Relaxed structures from a DFT study of ZnCl2 adsorbed on bare Cu(111)

They can include metastable forms and reference structures, such as a clean host or a free molecule. Learned potentials proposed many of the starting structures, and made any amorphous part.

A slab (2 Cl, 64 Cu and 1 Zn atoms), relaxed in r2SCAN+rVV10 with the first 32 atoms held:
67
Lattice="10.07 0 0 -5.035 8.7209 0 0 0 27" pbc="T T F"
Cu 0 1.454 5
Cu 2.518 1.454 5
Cu 5.035 1.454 5
Cu 7.553 1.454 5
Cu -1.259 3.634 5
Cu 1.259 3.634 5
Cu 3.776 3.634 5
Cu 6.294 3.634 5
Cu -2.518 5.814 5
Cu 0 5.814 5
Cu 2.518 5.814 5
Cu 5.035 5.814 5
Cu -3.776 7.994 5
Cu -1.259 7.994 5
Cu 1.259 7.994 5
Cu 3.776 7.994 5
Cu 1.259 0.727 7.056
Cu 3.776 0.727 7.056
Cu 6.294 0.727 7.056
Cu 8.811 0.727 7.056
Cu 0 2.907 7.056
Cu 2.518 2.907 7.056
Cu 5.035 2.907 7.056
Cu 7.553 2.907 7.056
Cu -1.259 5.087 7.056
Cu 1.259 5.087 7.056
Cu 3.776 5.087 7.056
Cu 6.294 5.087 7.056
Cu -2.518 7.267 7.056
Cu 0 7.267 7.056
Cu 2.518 7.267 7.056
Cu 5.035 7.267 7.056
Cu 2.502 0.014 9.138
Cu 4.993 0.002 9.133
Cu 7.524 0.022 9.087
Cu 10.034 0.018 9.1
Cu 1.227 2.215 9.132
Cu 3.741 2.197 9.098
Cu 6.259 2.192 9.098
Cu 8.78 2.192 9.091
Cu -0.024 4.348 9.084
Cu 2.466 4.381 9.132
Cu 4.997 4.378 9.099
Cu 7.521 4.378 9.096
Cu -1.314 6.583 9.086
Cu 1.231 6.562 9.052
Cu 3.746 6.563 9.087
Cu 6.254 6.565 9.094
Cu -0.07 5.818 10.969
Cu -0.051 1.468 11.124
Cu 2.481 1.48 11.132
Cu 5.001 1.485 11.12
Cu 7.511 1.476 11.123
Cu -1.323 3.639 11.11
Cu 3.747 3.657 11.123
Cu 6.249 3.654 11.134
Cu -2.583 5.825 11.106
Cu 4.991 5.838 11.127
Cu 2.494 5.879 11.116
Cu -3.831 8.016 11.127
Cu 1.266 8.018 11.12
Cu 3.743 8.023 11.16
Cu 1.21 3.658 11.278
Cu -1.296 8.005 11.292
Zn 1.042 6.467 13.03
Cl 1.088 4.239 13.615
Cl -0.857 7.61 13.639

A slab (2 Cl, 64 Cu and 1 Zn atoms), relaxed in r2SCAN+rVV10 with the first 32 atoms held:
67
Lattice="10.07 0 0 -5.035 8.7209 0 0 0 27" pbc="T T F"
Cu 0 1.454 5
Cu 2.518 1.454 5
Cu 5.035 1.454 5
Cu 7.553 1.454 5
Cu -1.259 3.634 5
Cu 1.259 3.634 5
Cu 3.776 3.634 5
Cu 6.294 3.634 5
Cu -2.518 5.814 5
Cu 0 5.814 5
Cu 2.518 5.814 5
Cu 5.035 5.814 5
Cu -3.776 7.994 5
Cu -1.259 7.994 5
Cu 1.259 7.994 5
Cu 3.776 7.994 5
Cu 1.259 0.727 7.056
Cu 3.776 0.727 7.056
Cu 6.294 0.727 7.056
Cu 8.811 0.727 7.056
Cu 0 2.907 7.056
Cu 2.518 2.907 7.056
Cu 5.035 2.907 7.056
Cu 7.553 2.907 7.056
Cu -1.259 5.087 7.056
Cu 1.259 5.087 7.056
Cu 3.776 5.087 7.056
Cu 6.294 5.087 7.056
Cu -2.518 7.267 7.056
Cu 0 7.267 7.056
Cu 2.518 7.267 7.056
Cu 5.035 7.267 7.056
Cu 2.482 0.018 9.085
Cu 5 0.019 9.099
Cu 7.523 0.017 9.1
Cu 10.042 0.015 9.09
Cu 1.227 2.218 9.124
Cu 3.747 2.201 9.096
Cu 6.258 2.201 9.1
Cu 8.782 2.198 9.101
Cu -0.022 4.384 9.116
Cu 2.487 4.382 9.122
Cu 5.004 4.381 9.055
Cu 7.519 4.386 9.096
Cu 3.729 6.547 9.127
Cu -1.278 6.551 9.124
Cu 1.23 6.55 9.122
Cu 6.261 6.561 9.088
Cu -0.045 1.458 11.125
Cu 2.489 1.463 11.125
Cu 7.512 1.477 11.136
Cu -1.327 3.638 11.107
Cu 3.781 3.639 11.115
Cu 6.257 3.655 11.128
Cu -2.579 5.841 11.143
Cu 5.017 5.838 11.123
Cu -3.814 8.021 11.128
Cu -1.313 8.035 11.128
Cu 3.748 8.03 11.124
Cu 1.22 8.053 11.11
Cu 4.997 1.477 11.152
Cu 1.22 3.604 11.18
Cu -0.088 5.866 11.176
Cu 2.521 5.863 11.202
Cl 1.177 5.098 12.989
Zn 5.064 4.399 13.107
Cl 4.906 4.447 15.198

A slab (2 Cl, 64 Cu and 1 Zn atoms), relaxed in r2SCAN+rVV10 with the first 32 atoms held:
67
Lattice="10.07 0 0 -5.035 8.7209 0 0 0 27" pbc="T T F"
Cu 0 1.454 5
Cu 2.518 1.454 5
Cu 5.035 1.454 5
Cu 7.553 1.454 5
Cu -1.259 3.634 5
Cu 1.259 3.634 5
Cu 3.776 3.634 5
Cu 6.294 3.634 5
Cu -2.518 5.814 5
Cu 0 5.814 5
Cu 2.518 5.814 5
Cu 5.035 5.814 5
Cu -3.776 7.994 5
Cu -1.259 7.994 5
Cu 1.259 7.994 5
Cu 3.776 7.994 5
Cu 1.259 0.727 7.056
Cu 3.776 0.727 7.056
Cu 6.294 0.727 7.056
Cu 8.811 0.727 7.056
Cu 0 2.907 7.056
Cu 2.518 2.907 7.056
Cu 5.035 2.907 7.056
Cu 7.553 2.907 7.056
Cu -1.259 5.087 7.056
Cu 1.259 5.087 7.056
Cu 3.776 5.087 7.056
Cu 6.294 5.087 7.056
Cu -2.518 7.267 7.056
Cu 0 7.267 7.056
Cu 2.518 7.267 7.056
Cu 5.035 7.267 7.056
Cu 2.489 0.017 9.088
Cu 5.004 0.02 9.057
Cu 7.517 0.021 9.094
Cu 10.037 0.021 9.092
Cu 1.229 2.211 9.12
Cu 3.75 2.194 9.099
Cu 6.259 2.195 9.1
Cu 8.778 2.211 9.118
Cu -0.032 4.383 9.125
Cu 2.473 4.375 9.114
Cu 5.006 4.381 9.091
Cu 7.534 4.372 9.112
Cu -1.277 6.553 9.116
Cu 1.213 6.556 9.119
Cu 3.743 6.559 9.093
Cu 6.264 6.56 9.092
Cu -0.041 1.441 11.112
Cu 2.493 1.463 11.145
Cu 4.995 1.478 11.133
Cu 7.5 1.468 11.136
Cu 3.755 3.653 11.122
Cu 6.24 3.656 11.125
Cu 4.995 5.838 11.13
Cu -2.589 5.852 11.113
Cu 2.507 5.857 11.111
Cu -3.816 8.018 11.125
Cu -1.308 8.029 11.122
Cu 1.218 8.038 11.127
Cu 3.736 8.018 11.127
Cu -1.336 3.636 11.183
Cu 1.257 3.638 11.176
Cu -0.036 5.883 11.205
Cl -0.032 4.351 13.002
Zn 4.954 0.03 13.106
Cl -0.054 8.7 15.203

A slab (2 Cl, 64 Cu and 1 Zn atoms), relaxed in rev-vdW-DF2 with the first 32 atoms held:
67
Lattice="10.204 0 0 -5.102 8.8369 0 0 0 27.3591" pbc="T T F"
Cu 0 1.473 5.066
Cu 2.551 1.473 5.066
Cu 5.102 1.473 5.066
Cu 7.653 1.473 5.066
Cu -1.276 3.682 5.066
Cu 1.276 3.682 5.066
Cu 3.826 3.682 5.066
Cu 6.378 3.682 5.066
Cu -2.551 5.891 5.066
Cu 0 5.891 5.066
Cu 2.551 5.891 5.066
Cu 5.102 5.891 5.066
Cu -3.826 8.1 5.066
Cu -1.276 8.1 5.066
Cu 1.276 8.1 5.066
Cu 3.826 8.1 5.066
Cu 1.276 0.737 7.15
Cu 3.826 0.737 7.15
Cu 6.378 0.737 7.15
Cu 8.928 0.737 7.15
Cu 0 2.946 7.15
Cu 2.551 2.946 7.15
Cu 5.102 2.946 7.15
Cu 7.653 2.946 7.15
Cu -1.276 5.155 7.15
Cu 1.276 5.155 7.15
Cu 3.826 5.155 7.15
Cu 6.378 5.155 7.15
Cu -2.551 7.364 7.15
Cu 0 7.364 7.15
Cu 2.552 7.364 7.15
Cu 5.102 7.364 7.15
Cu 5.068 0.017 9.217
Cu 7.625 0.016 9.212
Cu 1.252 2.229 9.171
Cu 3.8 2.231 9.206
Cu 6.342 2.233 9.212
Cu 8.877 2.252 9.204
Cu 2.525 4.44 9.207
Cu 5.07 4.436 9.217
Cu -1.308 6.643 9.216
Cu 1.244 6.639 9.216
Cu 3.799 6.639 9.21
Cu 5.082 8.823 9.201
Cu 2.502 0.019 9.251
Cu -0.038 4.419 9.252
Cu 7.641 4.431 9.256
Cu 6.349 6.662 9.251
Cu -0.065 1.474 11.113
Cu 2.535 1.536 11.262
Cu 5.065 1.495 11.275
Cu 7.595 1.482 11.252
Cu 1.29 3.704 11.267
Cu 3.802 3.711 11.305
Cu 6.331 3.702 11.275
Cu -2.581 5.916 11.278
Cu -0.027 5.921 11.267
Cu 2.516 5.913 11.271
Cu 5.057 5.904 11.273
Cu -1.298 8.122 11.268
Cu 1.237 8.12 11.283
Cu 3.768 8.104 11.257
Cu -1.306 3.693 11.441
Cu -3.869 8.123 11.424
Zn 1.067 2.13 13.202
Cl -0.834 3.325 13.807
Cl -3.985 8.706 13.779

A slab (2 Cl, 64 Cu and 1 Zn atoms), relaxed in vdW-DF2 with the first 32 atoms held:
67
Lattice="10.6168 0 0 -5.3084 9.1944 0 0 0 28.4661" pbc="T T F"
Cu 0 1.533 5.271
Cu 2.655 1.533 5.271
Cu 5.308 1.533 5.271
Cu 7.963 1.533 5.271
Cu -1.327 3.831 5.271
Cu 1.327 3.831 5.271
Cu 3.981 3.831 5.271
Cu 6.636 3.831 5.271
Cu -2.655 6.13 5.271
Cu 0 6.13 5.271
Cu 2.655 6.13 5.271
Cu 5.308 6.13 5.271
Cu -3.981 8.428 5.271
Cu -1.327 8.428 5.271
Cu 1.327 8.428 5.271
Cu 3.981 8.428 5.271
Cu 1.327 0.766 7.439
Cu 3.981 0.766 7.439
Cu 6.636 0.766 7.439
Cu 9.289 0.766 7.439
Cu 0 3.065 7.439
Cu 2.655 3.065 7.439
Cu 5.308 3.065 7.439
Cu 7.963 3.065 7.439
Cu -1.327 5.363 7.439
Cu 1.327 5.363 7.439
Cu 3.981 5.363 7.439
Cu 6.636 5.363 7.439
Cu -2.655 7.662 7.439
Cu 0 7.662 7.439
Cu 2.655 7.662 7.439
Cu 5.308 7.662 7.439
Cu 1.316 2.317 9.534
Cu 2.61 0.019 9.639
Cu 5.284 0.013 9.584
Cu 7.943 0.012 9.577
Cu 3.962 2.315 9.579
Cu 6.609 2.321 9.579
Cu 9.244 2.344 9.571
Cu -2.651 4.608 9.632
Cu -0.026 4.59 9.639
Cu 2.635 4.616 9.58
Cu 5.29 4.615 9.581
Cu -3.997 6.931 9.629
Cu -1.349 6.908 9.584
Cu 1.306 6.904 9.584
Cu 3.966 6.901 9.577
Cu 5.3 9.17 9.568
Cu -0.057 1.527 11.54
Cu 5.289 1.549 11.734
Cu 7.917 1.533 11.701
Cu 2.659 1.609 11.736
Cu 1.375 3.847 11.741
Cu 6.607 3.846 11.737
Cu 2.636 6.148 11.732
Cu 5.282 6.141 11.738
Cu -2.665 6.152 11.741
Cu -0.005 6.158 11.723
Cu -1.329 8.447 11.725
Cu 1.305 8.444 11.743
Cu 3.935 8.424 11.709
Cu 3.993 3.864 11.758
Cu -1.36 3.851 11.925
Cu -4.005 8.428 11.919
Zn 1.068 2.183 13.733
Cl -0.808 3.464 14.426
Cl -4.084 9.112 14.419

The free adsorbate (2 Cl and 1 Zn atoms), relaxed in rev-vdW-DF2:
3
pbc="F F F"
Zn 0 0 0
Cl -1.73 0.454 1.044
Cl 1.73 -0.454 -1.044

The free adsorbate (2 Cl and 1 Zn atoms), relaxed in vdW-DF2:
3
pbc="F F F"
Zn 0 0 0
Cl -1.762 0.463 1.063
Cl 1.762 -0.463 -1.063

A slab (2 Cl, 64 Cu and 1 Zn atoms), relaxed in rev-vdW-DF2 with the first 32 atoms held:
67
Lattice="10.204 0 0 -5.102 8.8369 0 0 0 27.3591" pbc="T T F"
Cu 0 1.473 5.066
Cu 2.551 1.473 5.066
Cu 5.102 1.473 5.066
Cu 7.653 1.473 5.066
Cu -1.276 3.682 5.066
Cu 1.276 3.682 5.066
Cu 3.826 3.682 5.066
Cu 6.378 3.682 5.066
Cu -2.551 5.891 5.066
Cu 0 5.891 5.066
Cu 2.551 5.891 5.066
Cu 5.102 5.891 5.066
Cu -3.826 8.1 5.066
Cu -1.276 8.1 5.066
Cu 1.276 8.1 5.066
Cu 3.826 8.1 5.066
Cu 1.276 0.737 7.15
Cu 3.826 0.737 7.15
Cu 6.378 0.737 7.15
Cu 8.928 0.737 7.15
Cu 0 2.946 7.15
Cu 2.551 2.946 7.15
Cu 5.102 2.946 7.15
Cu 7.653 2.946 7.15
Cu -1.276 5.155 7.15
Cu 1.276 5.155 7.15
Cu 3.826 5.155 7.15
Cu 6.378 5.155 7.15
Cu -2.551 7.364 7.15
Cu 0 7.364 7.15
Cu 2.552 7.364 7.15
Cu 5.102 7.364 7.15
Cu 2.533 0.01 9.222
Cu 5.079 0.016 9.188
Cu 7.612 0.012 9.21
Cu 10.174 0.015 9.212
Cu 1.245 2.225 9.22
Cu 3.802 2.221 9.221
Cu 6.347 2.245 9.245
Cu 8.898 2.223 9.208
Cu -0.029 4.444 9.215
Cu 2.521 4.438 9.219
Cu 5.081 4.438 9.237
Cu 7.618 4.439 9.238
Cu -1.323 6.633 9.223
Cu 1.249 6.647 9.185
Cu 3.812 6.635 9.246
Cu 6.351 6.634 9.239
Cu -0.036 1.493 11.286
Cu 2.513 1.493 11.283
Cu 5.061 1.473 11.276
Cu 7.629 1.479 11.272
Cu 6.342 3.644 11.33
Cu -1.278 3.678 11.252
Cu 1.24 3.7 11.285
Cu 3.761 3.682 11.254
Cu -2.533 5.946 11.337
Cu -0.018 5.904 11.267
Cu 2.491 5.915 11.288
Cu 5.016 5.94 11.324
Cu -1.296 8.136 11.278
Cu 1.245 8.123 11.274
Cu 3.78 8.139 11.273
Cu -3.86 8.157 11.253
Cl 6.328 5.167 13.139
Zn -0.002 7.35 13.274
Cl -0.068 7.333 15.391

A slab (2 Cl, 64 Cu and 1 Zn atoms), relaxed in vdW-DF2 with the first 32 atoms held:
67
Lattice="10.6168 0 0 -5.3084 9.1944 0 0 0 28.4661" pbc="T T F"
Cu 0 1.533 5.271
Cu 2.655 1.533 5.271
Cu 5.308 1.533 5.271
Cu 7.963 1.533 5.271
Cu -1.327 3.831 5.271
Cu 1.327 3.831 5.271
Cu 3.981 3.831 5.271
Cu 6.636 3.831 5.271
Cu -2.655 6.13 5.271
Cu 0 6.13 5.271
Cu 2.655 6.13 5.271
Cu 5.308 6.13 5.271
Cu -3.981 8.428 5.271
Cu -1.327 8.428 5.271
Cu 1.327 8.428 5.271
Cu 3.981 8.428 5.271
Cu 1.327 0.766 7.439
Cu 3.981 0.766 7.439
Cu 6.636 0.766 7.439
Cu 9.289 0.766 7.439
Cu 0 3.065 7.439
Cu 2.655 3.065 7.439
Cu 5.308 3.065 7.439
Cu 7.963 3.065 7.439
Cu -1.327 5.363 7.439
Cu 1.327 5.363 7.439
Cu 3.981 5.363 7.439
Cu 6.636 5.363 7.439
Cu -2.655 7.662 7.439
Cu 0 7.662 7.439
Cu 2.655 7.662 7.439
Cu 5.308 7.662 7.439
Cu 2.658 0.002 9.593
Cu 5.3 0.007 9.557
Cu 7.925 0.001 9.581
Cu 10.597 0.011 9.575
Cu 1.307 2.308 9.585
Cu 3.968 2.303 9.585
Cu 6.62 2.338 9.619
Cu 9.27 2.304 9.569
Cu -0.016 4.626 9.588
Cu 2.635 4.609 9.582
Cu 5.305 4.613 9.621
Cu 7.936 4.612 9.623
Cu -1.366 6.892 9.601
Cu 1.31 6.911 9.552
Cu 3.985 6.896 9.616
Cu 6.62 6.894 9.622
Cu -0.016 1.542 11.75
Cu 2.632 1.546 11.742
Cu 5.282 1.524 11.723
Cu 7.967 1.524 11.731
Cu -1.295 3.804 11.699
Cu 1.311 3.836 11.746
Cu 3.921 3.812 11.7
Cu 0.011 6.125 11.748
Cu 2.614 6.138 11.736
Cu -3.997 8.494 11.698
Cu 3.951 8.465 11.731
Cu 6.619 3.737 11.804
Cu -2.59 6.195 11.788
Cu 5.204 6.192 11.79
Cu 1.321 8.442 11.752
Cu -1.329 8.464 11.755
Cl 6.612 5.371 13.647
Zn 0.013 7.643 13.801
Cl -0.039 7.648 15.967
